Relaxed crystal structures

MgGa2Te4 (I-4), relaxed in rev-vdW-DF2:
{"group": "I-4", "cell": {"a": 6.178, "c": 11.866}, "sites": [["Mg", "2a", 0, 0, 0], ["Ga", "2b", 0, 0, 0.5], ["Ga", "2c", 0, 0.5, 0.25], ["Te", "8g", 0.2763, 0.2459, 0.1384]]}

MgGa2 (P63/mmc), relaxed in rev-vdW-DF2:
{"group": "P6_3/mmc", "cell": {"a": 4.348, "c": 6.996}, "sites": [["Mg", "2b", 0, 0, 0.25], ["Ga", "4f", "1/3", "2/3", 0.4478]]}

BiMg2GaTe2 (P63/mmc), relaxed in rev-vdW-DF2:
{"group": "P6_3/mmc", "cell": {"a": 4.691, "c": 21.836}, "sites": [["Mg", "4f", "1/3", "2/3", 0.0509], ["Te", "4f", "2/3", "1/3", 0.0832], ["Bi", "2c", "1/3", "2/3", 0.25], ["Ga", "2d", "2/3", "1/3", 0.25]]}

BiMg2GaTe2 (P63/mmc), relaxed in optB86b-vdW:
{"group": "P6_3/mmc", "cell": {"a": 4.837, "c": 19.194}, "sites": [["Mg", "4f", "1/3", "2/3", 0.0808], ["Te", "4f", "2/3", "1/3", 0.0801], ["Bi", "2c", "1/3", "2/3", 0.25], ["Ga", "2d", "2/3", "1/3", 0.25]]}

MgGa2Te2 (R-3m), relaxed in rev-vdW-DF2:
{"group": "R-3m", "cell": {"a": 4.234, "c": 55.745}, "sites": [["Mg", "6c", 0, 0, 0.417], ["Ga", "6c", 0, 0, 0.3249], ["Ga", "6c", 0, 0, 0.1585], ["Te", "6c", 0, 0, 0.2786], ["Te", "6c", 0, 0, 0.112]]}

MgGa2Bi2Se (P63/mmc), relaxed in rev-vdW-DF2:
{"group": "P6_3/mmc", "cell": {"a": 4.385, "c": 21.775}, "sites": [["Ga", "4f", "1/3", "2/3", 0.0419], ["Bi", "4f", "2/3", "1/3", 0.0957], ["Se", "2c", "1/3", "2/3", 0.25], ["Mg", "2d", "2/3", "1/3", 0.25]]}

MgGa2Sb2Te (P63/mmc), relaxed in rev-vdW-DF2:
{"group": "P6_3/mmc", "cell": {"a": 4.568, "c": 20.521}, "sites": [["Ga", "4f", "1/3", "2/3", 0.0534], ["Sb", "4f", "2/3", "1/3", 0.0922], ["Te", "2c", "1/3", "2/3", 0.25], ["Mg", "2d", "2/3", "1/3", 0.25]]}

Y2MgGa2 (P4/mbm), relaxed in rev-vdW-DF2:
{"group": "P4/mbm", "cell": {"a": 7.409, "c": 4.205}, "sites": [["Y", "4h", 0.1749, 0.6749, 0.5], ["Ga", "4g", 0.3763, 0.8763, 0], ["Mg", "2a", 0, 0, 0]]}

MgGaBi3Te (P-3m1), relaxed in rev-vdW-DF2:
{"group": "P-3m1", "cell": {"a": 4.48, "c": 22.918}, "sites": [["Bi", "2d", "1/3", "2/3", 0.036], ["Te", "2c", 0, 0, 0.1607], ["Mg", "2d", "2/3", "1/3", 0.2066], ["Ga", "2c", 0, 0, 0.2894], ["Bi", "2d", "2/3", "1/3", 0.339], ["Bi", "2d", "1/3", "2/3", 0.4635]]}
